Relaxed surfaces of Al4Sb2Te3 (Imm2)

Miller indices refer to the conventional cell with roughly a = 21.5 Å, b = 4.2 Å, c = 6.0 Å. A slab's termination, or an adsorbate's site, needn't be the most stable one. Unless it was free, the lattice is the bulk crystal's, which may come from another functional.

A (110) slab (12 Al, 6 Sb and 9 Te atoms), relaxed in r2SCAN+rVV10:
27
Lattice="6.1216 0 0 -3.0608 10.8797 0 0 0 26.0418" pbc="T T F"
Te 1.402 2.146 7.052
Sb 1.625 6.483 7.728
Al 0.381 4.211 8.099
Te 1.354 10.53 8.495
Al 0.262 8.323 9.003
Al 2.867 1.636 9.122
Sb 4.439 3.764 9.669
Al 2.937 5.938 9.994
Te -1.779 8.132 10.648
Te 1.286 1.143 11.25
Al -0.08 3.366 11.766
Sb 1.439 5.517 12.174
Al -0.146 7.597 12.726
Te 1.407 9.626 13.021
Al 2.915 0.776 13.316
Sb 4.5 2.856 13.868
Al 2.981 5.007 14.276
Te -1.775 7.23 14.792
Te 1.282 0.241 15.394
Al -0.124 2.434 16.048
Sb 1.378 4.609 16.373
Al -0.194 6.737 16.92
Al 3.323 0.05 17.039
Te 1.354 8.723 17.547
Al 3.442 4.162 17.943
Sb 4.685 1.89 18.314
Te -1.659 6.227 18.99

A (510) slab (16 Al, 8 Sb and 12 Te atoms), relaxed in r2SCAN+rVV10:
36
Lattice="6.1216 0 0 -3.0608 15.0817 0 0 0 26.3584" pbc="T T F"
Sb 4.287 1.238 8.415
Sb 1.791 4.734 8.524
Te 1.394 10.815 8.513
Te -1.675 13.659 8.498
Al 0.049 2.902 8.631
Te 4.596 7.302 8.571
Al 0.161 8.902 9.554
Al -0.153 12.248 10.018
Al 3.086 2.976 10.098
Al -0.06 5.843 10.144
Al 2.984 15.078 10.071
Te 1.417 7.607 11.543
Te -1.689 10.489 11.486
Sb 1.465 1.546 11.68
Sb 1.441 13.613 11.66
Te 4.415 4.56 11.825
Al -0.112 9.093 13.128
Al 2.981 12.075 13.137
Al 2.981 0.005 13.222
Al -0.112 2.987 13.23
Te 4.415 7.52 14.533
Sb 1.465 10.534 14.678
Sb -1.62 13.549 14.698
Te 1.417 4.473 14.816
Te 4.433 1.591 14.873
Al -0.06 6.237 16.215
Al 3.086 9.105 16.261
Al -0.076 12.084 16.287
Al 2.908 14.914 16.34
Al 0.161 3.178 16.804
Al 0.049 9.179 17.728
Te 1.394 1.265 17.846
Te 4.596 4.778 17.787
Sb 1.791 7.346 17.834
Sb -1.835 10.843 17.943
Te 1.386 13.503 17.86

A (010) slab (20 Al, 10 Sb and 15 Te atoms), relaxed in r2SCAN+rVV10:
45
Lattice="6.1216 0 0 0 21.3375 0 0 0 22.808" pbc="T T F"
Te 1.105 10.669 6.608
Sb 1.632 6.5 6.839
Sb 1.632 14.838 6.839
Te 1.43 2.134 7.035
Te 1.43 19.203 7.035
Al 0.375 4.331 7.651
Al 0.247 8.53 7.696
Al 0.247 12.808 7.696
Al 0.375 17.006 7.651
Te 4.481 0 9.168
Al 2.871 1.993 9.194
Al 2.931 6.402 9.183
Al 2.931 14.935 9.183
Al 2.871 19.345 9.194
Sb 4.432 4.217 9.262
Te 4.308 8.719 9.303
Te 4.308 12.619 9.303
Sb 4.432 17.12 9.262
Te 1.327 2.035 11.404
Al 6.022 4.259 11.404
Sb 1.431 6.465 11.404
Al 5.958 8.594 11.404
Te 1.375 10.669 11.404
Al 5.958 12.744 11.404
Sb 1.431 14.873 11.404
Al 6.022 17.079 11.404
Te 1.327 19.303 11.404
Sb 4.432 4.217 13.546
Te 4.308 8.719 13.505
Te 4.308 12.619 13.505
Sb 4.432 17.12 13.546
Te 4.481 0 13.64
Al 2.871 1.993 13.614
Al 2.931 6.402 13.625
Al 2.931 14.935 13.625
Al 2.871 19.345 13.614
Al 0.247 8.53 15.112
Al 0.247 12.808 15.112
Al 0.375 4.331 15.157
Al 0.375 17.006 15.157
Te 1.43 2.134 15.773
Te 1.43 19.203 15.773
Sb 1.632 6.5 15.969
Sb 1.632 14.838 15.969
Te 1.105 10.669 16.2

A (510) slab (16 Al, 8 Sb and 12 Te atoms), relaxed in r2SCAN+rVV10:
36
Lattice="6.1216 0 0 -3.0608 15.0817 0 0 0 26.484" pbc="T T F"
Te 1.281 5.753 8.077
Al 0.668 8.294 8.445
Sb 1.667 10.718 8.468
Sb -1.621 13.549 8.56
Te 4.828 1.575 8.701
Te 4.299 7.67 8.811
Al 2.682 0.559 9.442
Al -0.04 12.023 10.115
Al -0.188 6.099 10.166
Al 2.914 14.838 10.233
Al 2.916 9.321 10.329
Te 4.404 4.349 11.456
Te 1.455 1.261 11.747
Sb 1.413 7.577 11.744
Sb -1.522 10.638 11.883
Te 1.326 13.536 11.932
Al -0.042 3.023 13.072
Al 3.076 6.017 13.093
Al 0.016 9.089 13.391
Al 3.019 12.083 13.412
Te 4.386 1.57 14.552
Sb 1.539 4.468 14.601
Sb 4.473 7.53 14.74
Te -1.606 13.845 14.737
Te 1.344 10.758 15.028
Al -0.145 5.785 16.155
Al 5.975 0.269 16.251
Al 2.873 9.008 16.318
Al 3.02 3.083 16.369
Al -0.379 14.548 17.042
Te 1.238 7.437 17.673
Te 1.767 13.531 17.783
Sb 1.44 1.557 17.924
Sb 4.727 4.388 18.016
Al 3.728 6.812 18.039
Te -1.78 9.353 18.407

A (100) slab (4 Al, 2 Sb and 3 Te atoms), relaxed in r2SCAN+rVV10:
9
Lattice="4.264 0 0 0 6.1216 0 0 0 22.7965" pbc="T T F"
Sb 2.132 4.486 6.949
Al 0 5.739 7.802
Al 2.132 3.192 9.286
Te 0 1.562 9.5
Te 2.132 4.674 11.398
Te 0 1.562 13.297
Al 2.132 3.192 13.51
Al 0 5.739 14.995
Sb 2.132 4.486 15.847

A (110) slab (20 Al, 10 Sb and 15 Te atoms), relaxed in r2SCAN+rVV10 with the first 17 atoms held:
45
Lattice="6.1216 0 0 -3.0608 10.8797 0 0 0 34.4045" pbc="T T F"
Al 3.002 0.743 13.42
Sb 4.55 2.876 13.846
Al 3.06 5.033 14.277
Te -1.694 7.251 14.72
Te 1.367 0.286 15.503
Al 0 2.505 15.946
Sb 1.489 4.661 16.377
Al -0.059 6.794 16.803
Te 1.484 8.791 17.202
Al -0.059 10.787 17.601
Sb 4.55 2.041 18.027
Al 3.06 4.197 18.458
Te -1.694 6.416 18.902
Te -1.694 10.33 19.684
Al 0 1.669 20.127
Sb 1.489 3.825 20.558
Al -0.059 5.959 20.985
Te 1.484 2.088 7.094
Sb 1.702 6.439 7.715
Al 0.461 4.169 8.101
Te 1.438 10.5 8.496
Al 0.351 8.29 8.987
Al 2.946 1.588 9.171
Sb 4.518 3.729 9.665
Al 3.017 5.904 9.982
Te -1.71 8.112 10.608
Te 1.382 1.12 11.325
Al 0 3.35 11.759
Sb 1.517 5.501 12.166
Al -0.046 7.604 12.663
Te 1.493 9.63 12.957
Te 1.493 7.951 21.448
Al -0.046 9.978 21.742
Sb 4.578 1.201 22.239
Al 3.06 3.352 22.645
Te 4.442 5.582 23.079
Te -1.71 9.469 23.796
Al -0.044 0.798 24.422
Sb 1.457 2.973 24.739
Al -0.115 5.114 25.233
Al 0.351 9.292 25.418
Te 1.438 7.081 25.908
Al 3.522 2.533 26.304
Sb 4.763 0.262 26.689
Te 4.545 4.613 27.31
